Relaxed structures from a DFT study of Cl substituting for Ir at the metastable form of the coincidence interface of IrAl(110) with O-terminated α-quartz SiO2(0001)

They can include metastable forms and reference structures, such as a clean host or a free molecule. Learned potentials proposed many of the starting structures, and made any amorphous part.

A periodic cell (Al63ClIr62O72Si30), relaxed in r2SCAN with the first 38 atoms held:
228
Lattice="0 8.4671 0 -14.9678 0 0 -0.5957 -0.9874 24.3808" pbc="T T T"
Al -13.239 5.797 0.033
Ir -11.657 3.868 0.146
Al -4.309 5.951 0.081
Ir -5.744 3.912 0.221
Ir -14.895 3.961 0.208
Ir -8.651 4.042 0.193
Ir -2.749 4.044 0.239
Ir -8.664 8.09 0.151
Ir -14.698 8.233 0.214
Ir -11.919 8.235 0.2
Ir -2.847 8.153 0.22
Ir -5.692 8.268 0.215
Si -12.256 1.557 21.5
Si -9.775 5.786 21.554
Si -14.774 5.717 21.72
Si -7.332 1.705 21.752
Si -2.222 1.683 21.795
Si -4.748 5.97 21.777
O -13.635 0.93 21.986
O -1.036 4.882 22.315
O -11.019 5.281 22.415
O -5.954 1.797 22.627
O -8.52 5.962 22.594
O -3.39 6.124 22.657
O -8.517 1.455 22.835
O -11.308 1.643 22.833
O -3.344 1.231 22.923
O -0.981 1.627 22.895
O -5.862 5.511 22.922
O -13.757 5.891 22.994
Al -14.227 0.885 23.607
Al -2.142 5.131 23.638
Al -4.931 0.855 23.801
Al -7.631 5.021 23.814
Al -10.921 5.033 24.148
Al -10.831 0.613 24.221
Al -1.972 0.691 24.34
Al -7.91 0.736 24.374
Al -13.24 3.76 2.095
Al -10.245 3.787 2.136
Al -10.273 8.014 2.077
Al -1.269 8.018 2.15
Ir -14.768 1.709 2.206
Ir -11.747 1.672 2.187
Ir -8.782 1.659 2.155
Ir -5.783 1.686 2.214
Ir -2.784 1.676 2.194
Al -7.267 3.798 2.175
Al -4.269 3.778 2.194
Al -1.297 3.811 2.231
Ir -14.746 5.904 2.189
Ir -11.767 5.898 2.16
Ir -8.786 5.915 2.179
Ir -5.785 5.912 2.195
Ir -2.767 5.935 2.24
Al -13.277 8.04 2.216
Al -7.264 8.007 2.168
Al -4.279 8.039 2.225
Al -10.292 1.672 4.244
Al -13.272 5.908 4.244
Al -10.266 5.911 4.232
Al -7.292 5.914 4.243
Al -13.251 1.683 4.263
Al -7.284 1.677 4.254
Al -4.28 1.682 4.264
Al -1.281 1.686 4.263
Ir -14.744 3.789 4.312
Ir -11.768 3.793 4.284
Ir -8.782 3.775 4.275
Ir -5.779 3.797 4.299
Ir -2.786 3.8 4.315
Al -4.278 5.922 4.259
Al -1.265 5.921 4.283
Ir -14.761 8.038 4.311
Ir -11.767 8.013 4.281
Ir -8.786 8.031 4.276
Ir -5.785 8.023 4.304
Ir -2.769 8.032 4.321
Ir -8.777 5.892 6.34
Ir -14.751 1.668 6.405
Ir -11.769 1.652 6.383
Ir -8.794 1.672 6.36
Ir -5.773 1.673 6.365
Ir -2.791 1.689 6.369
Al -13.252 3.784 6.435
Al -10.292 3.773 6.416
Al -7.27 3.784 6.384
Al -4.289 3.797 6.428
Al -1.264 3.796 6.424
Ir -14.75 5.911 6.394
Ir -11.769 5.911 6.354
Ir -5.775 5.906 6.365
Ir -2.776 5.907 6.383
Al -10.282 8.025 6.396
Al -7.29 8.028 6.407
Al -4.263 8.032 6.414
Al -13.272 8.024 6.453
Al -1.287 8.032 6.462
Al -7.278 1.657 8.444
Al -10.255 5.888 8.431
Ir -8.802 8.032 8.434
Ir -5.768 8.034 8.442
Al -4.273 1.683 8.535
Al -1.368 1.669 8.485
Ir -11.755 3.734 8.489
Ir -14.759 3.793 8.491
Ir -8.729 3.779 8.459
Ir -5.819 3.806 8.504
Ir -2.785 3.81 8.477
Al -7.283 5.932 8.466
Al -4.265 5.928 8.495
Ir -14.753 8.032 8.539
Ir -11.773 7.991 8.502
Ir -2.814 8.053 8.487
Al -10.351 1.642 8.633
Al -13.201 1.661 8.618
Al -13.308 5.886 8.561
Al -1.279 5.932 8.554
Ir -14.939 1.652 10.417
Ir -8.791 1.588 10.504
Ir -5.779 1.65 10.498
Ir -11.725 5.757 10.463
Ir -8.759 6.006 10.474
Ir -5.794 5.97 10.477
Al -7.274 -0.402 10.637
Al -10.082 3.807 10.629
Ir -2.794 6.072 10.572
Ir -2.887 1.664 10.694
Al -4.258 3.893 10.656
Ir -14.798 6.114 10.658
Ir -13.149 -0.191 10.8
Ir -7.299 3.776 10.87
Ir -1.234 3.881 10.886
Al -10.389 7.84 11.135
Al -13.56 3.869 11.155
Al -4.41 7.89 11.319
Al -1.304 -0.339 11.368
Cl -12.354 1.671 12.186
Al -7.23 5.765 12.517
Al -9.877 1.559 12.628
Al -4.575 1.65 12.628
Al -12.893 6.112 12.552
Al -1.192 2.27 12.846
Al -1.962 5.278 12.815
O -10.327 -0.144 13.01
O -13.238 4.335 12.977
O -4.824 -0.082 13.14
O -1.122 0.319 13.129
O -7.549 4.131 13.114
O -2.325 3.751 13.73
O -6.881 6.821 13.813
O -14.873 2.53 13.998
O -9.482 2.488 13.994
O -2.024 6.519 14.02
O -12.201 6.715 13.999
O -4.581 2.533 14.081
Si -5.871 -0.545 14.358
Si -8.449 3.647 14.389
Si -13.823 3.655 14.393
Si -11.142 7.839 14.39
Si -1.358 -0.578 14.51
Si -3.561 3.525 14.793
O -6.707 0.737 14.876
O -9.267 4.926 14.941
O -11.899 0.635 15.032
O -14.552 4.915 15.101
O -4.322 4.896 15.15
O -2.274 0.436 15.384
O -12.65 3.101 15.377
O -10.009 7.363 15.435
O -7.422 3.176 15.548
O -15.052 7.47 15.45
O -4.99 7.39 15.6
Si -6.96 1.744 16.121
Si -12.101 1.776 16.149
O -2.871 2.921 16.117
Si -9.506 5.994 16.123
Si -14.593 6.092 16.2
Si -4.533 6.015 16.296
Si -2.252 1.508 16.591
O -10.679 2.032 16.881
O -13.144 6.299 16.87
O -8.132 6.263 16.928
O -5.598 1.944 16.967
O -8.137 1.179 17.074
O -0.764 1.762 17.12
O -10.637 5.459 17.143
O -3.152 6.277 17.066
O -13.162 1.276 17.274
O -5.633 5.538 17.375
O -0.658 5.623 17.367
O -3.218 0.977 17.767
Si -9.535 1.415 17.849
Si -12.038 5.72 17.898
Si -7.097 5.7 18.027
Si -14.519 1.441 18.13
Si -2.064 5.781 18.137
Si -4.692 1.465 18.21
O -9.96 -0.024 18.453
O -12.499 4.307 18.528
O -7.553 4.254 18.572
O -5.392 0.197 18.889
O -2.557 4.411 18.858
O -14.88 0.093 18.956
O -9.335 2.432 19.091
O -11.873 6.792 19.091
O -14.397 2.651 19.191
O -4.537 2.677 19.268
O -7.051 6.7 19.306
O -1.942 6.898 19.287
Si -10.856 -0.573 19.684
Si -8.483 3.631 19.733
Si -13.349 3.736 19.776
Si -3.557 3.759 19.944
Si -6.257 -0.557 20.001
Si -0.961 -0.525 20.017
O -11.643 0.669 20.31
O -9.447 4.748 20.353
O -14.149 4.954 20.453
O -4.517 4.866 20.635
O -7.27 0.463 20.718
O -1.931 0.609 20.655
O -12.411 3.047 20.886
O -7.538 3.074 20.931
O -9.974 7.231 20.853
O -2.673 3.047 21.105
O -5.221 7.356 21.126
O -15.18 7.196 21.223

A periodic cell (Al63ClIr62O72Si30), relaxed in r2SCAN with the first 38 atoms held:
228
Lattice="0 8.4671 0 -14.9678 0 0 -0.5957 -0.9874 24.3808" pbc="T T T"
Al -13.239 5.797 0.033
Ir -11.657 3.868 0.146
Al -4.309 5.951 0.081
Ir -5.744 3.912 0.221
Ir -14.895 3.961 0.208
Ir -8.651 4.042 0.193
Ir -2.749 4.044 0.239
Ir -8.664 8.09 0.151
Ir -14.698 8.233 0.214
Ir -11.919 8.235 0.2
Ir -2.847 8.153 0.22
Ir -5.692 8.268 0.215
Si -12.256 1.557 21.5
Si -9.775 5.786 21.554
Si -14.774 5.717 21.72
Si -7.332 1.705 21.752
Si -2.222 1.683 21.795
Si -4.748 5.97 21.777
O -13.635 0.93 21.986
O -1.036 4.882 22.315
O -11.019 5.281 22.415
O -5.954 1.797 22.627
O -8.52 5.962 22.594
O -3.39 6.124 22.657
O -8.517 1.455 22.835
O -11.308 1.643 22.833
O -3.344 1.231 22.923
O -0.981 1.627 22.895
O -5.862 5.511 22.922
O -13.757 5.891 22.994
Al -14.227 0.885 23.607
Al -2.142 5.131 23.638
Al -4.931 0.855 23.801
Al -7.631 5.021 23.814
Al -10.921 5.033 24.148
Al -10.831 0.613 24.221
Al -1.972 0.691 24.34
Al -7.91 0.736 24.374
Al -13.235 3.761 2.087
Al -10.233 3.788 2.133
Ir -11.758 5.9 2.149
Al -10.261 8.013 2.073
Al -1.271 8.018 2.147
Ir -14.768 1.712 2.196
Ir -11.737 1.669 2.178
Ir -8.768 1.661 2.152
Ir -5.773 1.687 2.222
Ir -2.784 1.676 2.195
Al -7.256 3.798 2.177
Al -4.267 3.776 2.198
Al -1.301 3.811 2.227
Ir -14.746 5.905 2.181
Ir -8.77 5.913 2.179
Ir -5.774 5.908 2.206
Ir -2.769 5.935 2.241
Al -13.277 8.04 2.209
Al -7.253 8.007 2.168
Al -4.276 8.04 2.227
Al -13.246 1.686 4.236
Al -10.27 1.677 4.226
Al -13.265 5.912 4.22
Al -10.25 5.913 4.222
Al -7.261 1.676 4.258
Al -4.269 1.679 4.285
Al -1.285 1.685 4.253
Ir -14.737 3.792 4.293
Ir -11.754 3.798 4.264
Ir -8.759 3.778 4.273
Ir -5.766 3.794 4.326
Ir -2.782 3.798 4.317
Al -7.271 5.916 4.252
Al -4.272 5.92 4.276
Al -1.267 5.924 4.276
Ir -14.759 8.041 4.296
Ir -11.755 8.012 4.264
Ir -8.767 8.033 4.269
Ir -5.771 8.021 4.313
Ir -2.768 8.03 4.326
Ir -11.752 1.667 6.34
Ir -8.766 1.678 6.347
Ir -11.764 5.907 6.329
Ir -8.753 5.9 6.329
Ir -5.759 1.646 6.403
Ir -14.743 1.667 6.373
Ir -2.77 1.68 6.386
Al -13.25 3.793 6.402
Al -10.255 3.785 6.398
Al -7.251 3.786 6.411
Al -4.273 3.792 6.442
Al -1.24 3.793 6.395
Ir -14.74 5.92 6.363
Ir -5.764 5.926 6.404
Ir -2.768 5.903 6.392
Al -13.256 8.027 6.417
Al -10.267 8.03 6.365
Al -7.263 8.029 6.419
Al -4.253 8.027 6.452
Al -1.281 8.033 6.457
Ir -11.741 3.789 8.437
Ir -8.754 3.797 8.447
Al -10.27 5.909 8.372
Ir -8.777 8.042 8.394
Al -13.223 1.695 8.476
Al -10.298 1.672 8.502
Al -7.286 1.703 8.5
Al -1.274 1.656 8.527
Ir -14.749 3.808 8.462
Ir -5.738 3.783 8.464
Ir -2.718 3.783 8.452
Al -13.278 5.893 8.515
Al -7.294 5.889 8.509
Al -1.247 5.937 8.511
Ir -14.718 8.024 8.51
Ir -11.751 8.022 8.457
Ir -5.771 8.022 8.54
Ir -2.789 8.04 8.504
Al -4.243 1.668 8.579
Al -4.247 5.915 8.552
Ir -11.708 5.809 10.431
Ir -8.889 6.063 10.449
Ir -8.86 1.609 10.487
Ir -14.702 1.665 10.469
Ir -5.803 1.653 10.529
Ir -5.864 5.897 10.511
Al -7.348 -0.394 10.636
Ir -11.749 1.781 10.582
Ir -14.749 5.951 10.607
Ir -2.683 6.084 10.558
Ir -2.783 1.527 10.692
Al -10.13 3.835 10.668
Al -3.816 3.848 10.684
Ir -13.187 -0.41 10.808
Ir -1.167 3.795 10.905
Al -4.422 7.861 11.085
Al -13.295 3.739 11.194
Al -10.465 7.932 11.162
Al -1.048 -0.378 11.366
Cl -5.77 3.805 11.911
Al -7.683 5.802 12.52
Al -10.044 1.632 12.632
Al -12.913 6.046 12.555
Al -4.239 1.443 12.668
Al -1.049 2.202 12.837
Al -1.904 5.239 12.811
O -4.826 -0.202 13.025
O -10.43 -0.09 13.019
O -13.117 4.252 13.005
O -1.008 0.274 13.133
O -8.172 4.342 13.232
O -2.249 3.736 13.747
O -6.961 6.839 13.67
O -14.777 2.483 14.025
O -1.973 6.493 14.004
O -12.229 6.683 13.988
O -4.369 2.317 14.12
O -9.674 2.389 14.102
Si -5.889 7.854 14.255
Si -13.745 3.622 14.419
Si -11.179 7.81 14.395
Si -8.717 3.608 14.534
Si -1.308 7.856 14.509
O -6.663 0.678 14.839
Si -3.467 3.442 14.804
O -11.941 0.585 15.07
O -4.333 4.757 15.139
O -14.484 4.901 15.086
O -2.237 0.412 15.357
O -12.603 3.083 15.435
O -7.467 3.094 15.442
O -9.577 4.662 15.39
O -10.014 7.268 15.376
O -5.003 7.256 15.463
O -15.018 7.444 15.464
Si -6.966 1.697 16.062
Si -12.076 1.741 16.184
O -2.767 2.909 16.152
Si -4.534 5.93 16.236
Si -14.566 6.063 16.203
Si -9.563 5.996 16.268
Si -2.221 1.457 16.594
O -5.612 1.944 16.925
O -10.65 1.991 16.896
O -13.137 6.299 16.905
O -8.098 6.283 16.893
O -8.123 1.121 17.046
O -3.15 6.225 17.001
O -0.739 1.663 17.147
O -13.123 1.257 17.327
O -0.652 5.584 17.343
O -5.623 5.515 17.353
O -10.603 5.713 17.454
O -3.244 0.936 17.724
Si -9.503 1.372 17.853
Si -7.083 5.705 18.007
Si -12.091 5.803 18.03
Si -2.063 5.779 18.1
Si -14.488 1.414 18.163
Si -4.703 1.473 18.17
O -9.969 -0.058 18.456
O -12.49 4.342 18.581
O -7.565 4.269 18.558
O -5.41 0.231 18.888
O -2.544 4.437 18.873
O -14.824 0.083 19.019
O -9.285 2.399 19.084
O -14.398 2.659 19.186
O -4.516 2.697 19.211
O -12.036 6.89 19.223
O -1.933 6.936 19.213
O -7.029 6.703 19.288
Si -10.878 -0.557 19.703
Si -8.473 3.626 19.727
Si -13.361 3.739 19.796
Si -3.555 3.765 19.933
Si -6.253 -0.55 19.996
Si -0.966 -0.527 20.017
O -11.582 0.74 20.309
O -9.444 4.728 20.368
O -14.173 4.962 20.444
O -4.522 4.858 20.639
O -7.273 0.45 20.732
O -1.938 0.609 20.65
O -9.982 7.222 20.846
O -12.444 3.059 20.923
O -7.519 3.072 20.922
O -2.682 3.041 21.098
O -5.211 7.355 21.115
O -15.223 7.186 21.239

A periodic cell (Al63ClIr62O72Si30), relaxed in r2SCAN with the first 38 atoms held:
228
Lattice="0 8.4671 0 -14.9678 0 0 -0.5957 -0.9874 24.3808" pbc="T T T"
Al -13.239 5.797 0.033
Ir -11.657 3.868 0.146
Al -4.309 5.951 0.081
Ir -5.744 3.912 0.221
Ir -14.895 3.961 0.208
Ir -8.651 4.042 0.193
Ir -2.749 4.044 0.239
Ir -8.664 8.09 0.151
Ir -14.698 8.233 0.214
Ir -11.919 8.235 0.2
Ir -2.847 8.153 0.22
Ir -5.692 8.268 0.215
Si -12.256 1.557 21.5
Si -9.775 5.786 21.554
Si -14.774 5.717 21.72
Si -7.332 1.705 21.752
Si -2.222 1.683 21.795
Si -4.748 5.97 21.777
O -13.635 0.93 21.986
O -1.036 4.882 22.315
O -11.019 5.281 22.415
O -5.954 1.797 22.627
O -8.52 5.962 22.594
O -3.39 6.124 22.657
O -8.517 1.455 22.835
O -11.308 1.643 22.833
O -3.344 1.231 22.923
O -0.981 1.627 22.895
O -5.862 5.511 22.922
O -13.757 5.891 22.994
Al -14.227 0.885 23.607
Al -2.142 5.131 23.638
Al -4.931 0.855 23.801
Al -7.631 5.021 23.814
Al -10.921 5.033 24.148
Al -10.831 0.613 24.221
Al -1.972 0.691 24.34
Al -7.91 0.736 24.374
Al -13.246 3.758 2.095
Al -10.249 3.787 2.136
Al -10.276 8.013 2.077
Ir -14.776 1.706 2.214
Ir -11.757 1.668 2.195
Ir -8.787 1.66 2.153
Ir -5.778 1.685 2.216
Ir -2.783 1.675 2.204
Al -7.267 3.798 2.174
Al -4.269 3.776 2.196
Al -1.301 3.807 2.233
Ir -14.752 5.903 2.193
Ir -11.773 5.896 2.16
Ir -8.788 5.915 2.179
Ir -5.786 5.912 2.195
Ir -2.77 5.933 2.243
Al -13.285 8.039 2.219
Al -7.263 8.008 2.168
Al -4.278 8.04 2.227
Al -1.273 8.018 2.152
Al -10.304 1.674 4.243
Al -7.279 1.678 4.241
Al -13.279 5.909 4.242
Al -10.273 5.914 4.229
Al -7.294 5.916 4.241
Al -13.273 1.682 4.277
Al -4.268 1.68 4.288
Al -1.289 1.683 4.286
Ir -14.754 3.785 4.321
Ir -11.779 3.797 4.286
Ir -8.787 3.777 4.27
Ir -5.779 3.796 4.299
Ir -2.789 3.795 4.325
Al -4.283 5.921 4.258
Al -1.277 5.92 4.284
Ir -14.772 8.038 4.323
Ir -11.779 8.009 4.289
Ir -8.791 8.034 4.273
Ir -5.784 8.024 4.305
Ir -2.772 8.03 4.332
Ir -8.793 1.678 6.34
Ir -8.788 5.897 6.333
Ir -14.768 1.672 6.445
Ir -11.788 1.664 6.386
Ir -5.782 1.672 6.364
Ir -2.778 1.677 6.42
Al -13.27 3.779 6.439
Al -10.294 3.785 6.404
Al -7.279 3.791 6.378
Al -4.298 3.787 6.429
Al -1.281 3.782 6.438
Ir -14.762 5.911 6.385
Ir -11.788 5.91 6.369
Ir -5.78 5.907 6.364
Ir -2.788 5.907 6.386
Al -10.298 8.029 6.384
Al -7.289 8.027 6.398
Al -4.26 8.035 6.431
Al -13.291 8.038 6.46
Al -1.299 8.044 6.487
Al -7.287 1.663 8.43
Al -10.273 5.912 8.433
Ir -8.816 8.033 8.409
Ir -5.778 8.034 8.448
Al -10.281 1.691 8.491
Al -4.292 1.677 8.539
Ir -14.784 3.808 8.511
Ir -11.754 3.783 8.471
Ir -8.739 3.799 8.462
Ir -5.836 3.804 8.492
Ir -2.814 3.793 8.466
Al -13.292 5.9 8.522
Al -7.296 5.94 8.457
Al -4.276 5.931 8.508
Al -1.313 5.928 8.512
Ir -2.805 8.047 8.534
Ir -11.786 8.063 8.502
Ir -14.782 8.046 8.574
Al -13.342 1.694 8.7
Al -1.257 1.684 8.775
Ir -8.787 1.574 10.478
Ir -5.834 1.637 10.503
Ir -11.747 5.825 10.46
Ir -8.787 6.02 10.47
Ir -5.839 5.962 10.471
Al -7.296 -0.409 10.637
Ir -11.701 1.846 10.603
Ir -2.757 5.926 10.556
Ir -14.828 5.953 10.577
Ir -2.962 1.617 10.694
Al -10.112 3.859 10.68
Al -4.357 3.876 10.658
Ir -1.223 3.619 10.825
Ir -13.244 8.024 10.817
Ir -7.336 3.754 10.88
Al -13.543 3.724 11.084
Al -10.381 7.886 11.139
Al -1.334 -0.371 11.18
Al -4.369 7.822 11.291
Cl -13.044 1.123 12.461
Al -7.261 5.752 12.513
Al -9.804 1.551 12.624
Al -4.617 1.597 12.627
Al -12.921 5.975 12.573
Al -1.888 5.25 12.741
Al -1.215 2.258 12.862
O -10.37 -0.107 13.015
O -1.033 0.312 12.965
O -13.238 4.196 12.955
O -4.843 -0.133 13.125
O -7.552 4.111 13.116
O -2.333 3.767 13.677
O -6.913 6.795 13.823
O -1.928 6.519 13.928
O -9.459 2.46 14.008
O -12.166 6.646 13.964
O -14.968 2.525 14.099
O -4.568 2.514 14.061
Si -5.887 -0.577 14.35
Si -1.27 -0.563 14.38
Si -13.843 3.606 14.406
Si -8.434 3.628 14.401
Si -11.147 7.8 14.386
Si -3.552 3.526 14.753
O -6.705 0.723 14.861
O -9.268 4.89 14.957
O -11.913 0.551 15.101
O -14.49 4.935 15.064
O -4.316 4.888 15.13
O -2.185 0.477 15.238
O -12.662 3.033 15.366
O -9.981 7.334 15.4
O -14.981 7.494 15.356
O -7.4 3.163 15.552
O -4.999 7.373 15.594
Si -6.947 1.724 16.114
O -2.83 2.919 16.062
Si -9.492 5.98 16.122
Si -12.094 1.737 16.173
Si -14.557 6.126 16.151
Si -4.529 6 16.283
Si -2.212 1.493 16.505
O -10.663 2.025 16.872
O -13.121 6.324 16.851
O -8.116 6.253 16.919
O -5.584 1.923 16.954
O -3.145 6.27 17.043
O -8.124 1.164 17.07
O -0.743 1.728 17.095
O -10.627 5.467 17.149
O -13.139 1.271 17.321
O -0.643 5.676 17.307
O -5.62 5.516 17.367
O -3.202 0.93 17.649
Si -9.52 1.41 17.847
Si -12.033 5.732 17.894
Si -7.079 5.701 18.022
Si -14.517 1.446 18.137
Si -2.04 5.802 18.106
Si -4.64 1.452 18.17
O -9.953 -0.024 18.453
O -12.508 4.32 18.516
O -7.539 4.264 18.585
O -5.33 0.208 18.904
O -2.504 4.437 18.856
O -14.863 0.109 18.981
O -9.32 2.435 19.081
O -11.872 6.798 19.091
O -14.421 2.679 19.174
O -4.45 2.68 19.204
O -7.025 6.725 19.28
O -1.927 6.922 19.253
Si -10.851 -0.571 19.685
Si -8.478 3.635 19.736
Si -13.354 3.745 19.767
Si -3.518 3.775 19.927
Si -6.231 -0.54 19.991
Si -0.959 -0.518 20.02
O -11.635 0.67 20.313
O -9.449 4.748 20.352
O -14.145 4.965 20.45
O -4.496 4.867 20.626
O -7.254 0.477 20.701
O -1.94 0.609 20.652
O -12.42 3.042 20.871
O -7.539 3.078 20.937
O -9.969 7.23 20.851
O -2.659 3.051 21.102
O -5.22 7.356 21.13
O -15.192 7.194 21.228

A slab (Al63ClIr62O72Si30), relaxed in r2SCAN with the first 38 atoms held:
228
Lattice="0 8.4671 0 -14.9678 0 0 0 0 36.99" pbc="T T F"
Si -12.256 1.557 15.006
Si -9.775 5.786 15.06
Si -14.774 5.717 15.226
Si -7.332 1.705 15.258
Si -2.222 1.683 15.301
Si -4.748 5.97 15.283
O -13.635 0.93 15.491
O -1.036 4.882 15.821
O -11.019 5.281 15.92
O -5.954 1.797 16.132
O -8.52 5.962 16.1
O -3.39 6.124 16.163
O -8.517 1.455 16.341
O -11.308 1.643 16.339
O -3.344 1.231 16.429
O -0.981 1.627 16.401
O -5.862 5.511 16.428
O -13.757 5.891 16.5
Al -14.227 0.885 17.113
Al -2.142 5.131 17.144
Al -4.931 0.855 17.307
Al -7.631 5.021 17.32
Al -10.831 0.613 17.726
Al -10.921 5.033 17.654
Al -1.972 0.691 17.846
Al -7.91 0.736 17.88
Al -13.835 4.81 17.919
Ir -12.252 2.88 18.032
Al -4.904 4.964 17.968
Ir -9.26 7.102 18.038
Ir -6.34 2.924 18.108
Ir -0.523 2.973 18.095
Ir -9.247 3.054 18.079
Ir -3.344 3.057 18.126
Ir -12.515 7.248 18.087
Ir -3.443 7.165 18.106
Ir -0.326 7.245 18.101
Ir -6.288 7.28 18.102
O -8.825 2.95 6.509
O -11.393 7.228 6.537
O -6.109 7.231 6.504
O -13.981 2.893 6.641
O -3.604 3.049 6.625
O -1.386 7.302 6.616
O -4.644 2.227 7.546
O -7.114 6.482 7.522
O -9.701 2.216 7.65
O -12.214 6.388 7.645
O -2.299 6.43 7.621
O -14.851 2.11 7.752
Si -8.729 3.463 8.039
Si -11.305 7.661 8.092
Si -6.168 7.696 8.05
Si -13.902 3.359 8.188
Si -3.753 3.425 8.19
Si -1.387 7.648 8.195
O -6.808 0.614 8.5
O -9.347 4.848 8.512
O -12.013 0.506 8.649
O -14.561 4.718 8.693
O -4.456 4.767 8.683
O -2.091 0.485 8.782
O -7.456 3.129 8.976
O -9.994 7.359 8.988
O -12.625 3.03 9.116
O -5.002 7.325 9.102
O -0.148 7.267 9.154
O -2.621 3.029 9.27
Si -6.963 1.738 9.639
Si -9.467 5.979 9.652
Si -12.073 1.656 9.774
Si -14.564 5.89 9.799
Si -4.51 5.942 9.78
Si -2.113 1.63 9.91
O -10.605 1.928 10.391
O -5.558 2.005 10.402
O -13.079 6.161 10.366
O -8.035 6.237 10.365
O -3.054 6.184 10.441
O -0.651 1.861 10.549
O -8.055 1.228 10.711
O -10.539 5.472 10.751
O -13.095 1.18 10.94
O -0.588 5.446 11.011
O -5.55 5.53 10.95
O -3.148 1.181 11.08
Si -9.485 1.392 11.43
Si -11.977 5.677 11.451
Si -7.044 5.705 11.531
Si -4.631 1.499 11.63
Si -2.055 5.718 11.626
Si -14.516 1.445 11.66
O -9.9 8.418 12.018
O -12.432 4.272 12.09
O -7.539 4.276 12.092
O -5.273 0.186 12.31
O -2.619 4.383 12.343
O -0.016 0.109 12.436
O -9.353 2.456 12.636
O -11.878 6.802 12.602
O -14.395 2.653 12.723
O -1.998 6.884 12.739
O -4.547 2.646 12.768
O -7.025 6.762 12.761
Si -10.857 7.893 13.214
Si -13.339 3.731 13.31
Si -8.476 3.652 13.254
Si -6.181 7.95 13.445
Si -3.587 3.738 13.456
Si -1.028 7.921 13.506
O -11.647 0.684 13.802
O -9.444 4.783 13.837
O -14.137 4.96 13.961
O -7.189 0.519 14.159
O -1.986 0.582 14.169
O -4.54 4.838 14.159
O -12.412 3.055 14.429
O -9.993 7.245 14.4
O -7.553 3.095 14.464
O -2.668 3.043 14.6
O -5.19 7.35 14.589
O -0.245 7.177 14.692
Ir -9.373 0.671 20.044
Al -13.834 2.769 19.977
Al -10.839 2.796 20.02
Ir -12.36 4.91 20.04
Al -10.865 7.024 19.956
Al -1.871 7.026 20.032
Ir -12.338 0.683 20.069
Ir -6.376 0.693 20.111
Ir -3.381 0.686 20.091
Ir -0.399 0.718 20.096
Al -7.859 2.807 20.063
Al -4.867 2.784 20.084
Al -1.896 2.818 20.119
Ir -9.376 4.924 20.066
Ir -6.379 4.921 20.091
Ir -3.367 4.941 20.136
Ir -0.377 4.914 20.076
Al -13.871 7.05 20.097
Al -7.859 7.017 20.053
Al -4.873 7.05 20.113
Al -13.836 0.695 22.14
Al -10.881 0.684 22.135
Al -7.882 0.685 22.143
Al -13.859 4.914 22.117
Al -10.854 4.919 22.108
Al -7.891 4.922 22.136
Al -4.876 0.689 22.172
Al -1.879 0.694 22.157
Ir -12.358 2.801 22.16
Ir -9.372 2.783 22.168
Ir -6.373 2.802 22.205
Ir -3.387 2.802 22.219
Ir -0.373 2.795 22.201
Al -4.876 4.925 22.153
Al -1.864 4.925 22.169
Ir -12.353 7.025 22.154
Ir -9.377 7.042 22.165
Ir -6.382 7.03 22.199
Ir -3.366 7.037 22.221
Ir -0.39 7.046 22.19
Ir -12.349 4.906 24.216
Ir -9.373 4.909 24.242
Ir -12.358 0.672 24.271
Ir -9.379 0.674 24.277
Ir -6.388 0.674 24.278
Ir -3.377 0.679 24.296
Ir -0.362 0.682 24.293
Al -13.835 2.792 24.306
Al -10.874 2.784 24.289
Al -7.881 2.791 24.275
Al -4.877 2.796 24.34
Al -1.876 2.796 24.302
Ir -6.379 4.915 24.268
Ir -3.375 4.915 24.29
Ir -0.372 4.911 24.274
Al -13.848 7.032 24.265
Al -10.866 7.034 24.27
Al -7.894 7.039 24.288
Al -4.881 7.036 24.297
Al -1.853 7.037 24.335
Ir -9.349 2.794 26.348
Ir -12.368 6.987 26.306
Al -4.933 0.699 26.398
Al -1.837 0.667 26.392
Ir -12.358 2.735 26.374
Ir -6.42 2.794 26.382
Ir -3.349 2.802 26.423
Ir -0.391 2.806 26.386
Al -13.82 4.89 26.384
Al -10.88 4.886 26.368
Al -7.882 4.929 26.361
Al -4.887 4.911 26.379
Al -1.87 4.934 26.413
Ir -9.398 7.033 26.356
Ir -6.386 7.047 26.366
Ir -0.323 7.017 26.39
Ir -3.397 7.053 26.375
Al -10.909 0.664 26.509
Al -7.916 0.674 26.456
Al -13.764 0.644 26.558
Ir -3.425 0.67 28.402
Ir -12.377 4.748 28.432
Ir -9.32 4.99 28.377
Ir -6.414 4.975 28.397
Ir -3.389 5.006 28.43
Ir -9.497 0.613 28.52
Ir -6.351 0.636 28.528
Ir -0.434 0.641 28.474
Ir -0.329 5.027 28.478
Al -10.906 6.899 28.525
Al -1.878 7.061 28.541
Al -13.99 2.776 28.557
Al -10.663 2.868 28.602
Al -4.935 2.887 28.55
Al -4.915 6.99 28.575
Al -7.898 7.087 28.636
Ir -7.915 2.746 28.823
Ir -1.858 2.834 28.828
Ir -13.375 7.456 28.82
Al -11.746 0.499 29.831
Al -13.67 5.645 30.303
Al -1.995 1.024 30.418
Al -7.887 4.547 30.35
Al -1.92 4.654 30.355
Al -4.841 0.675 30.47
Cl -11.947 1.367 31.774
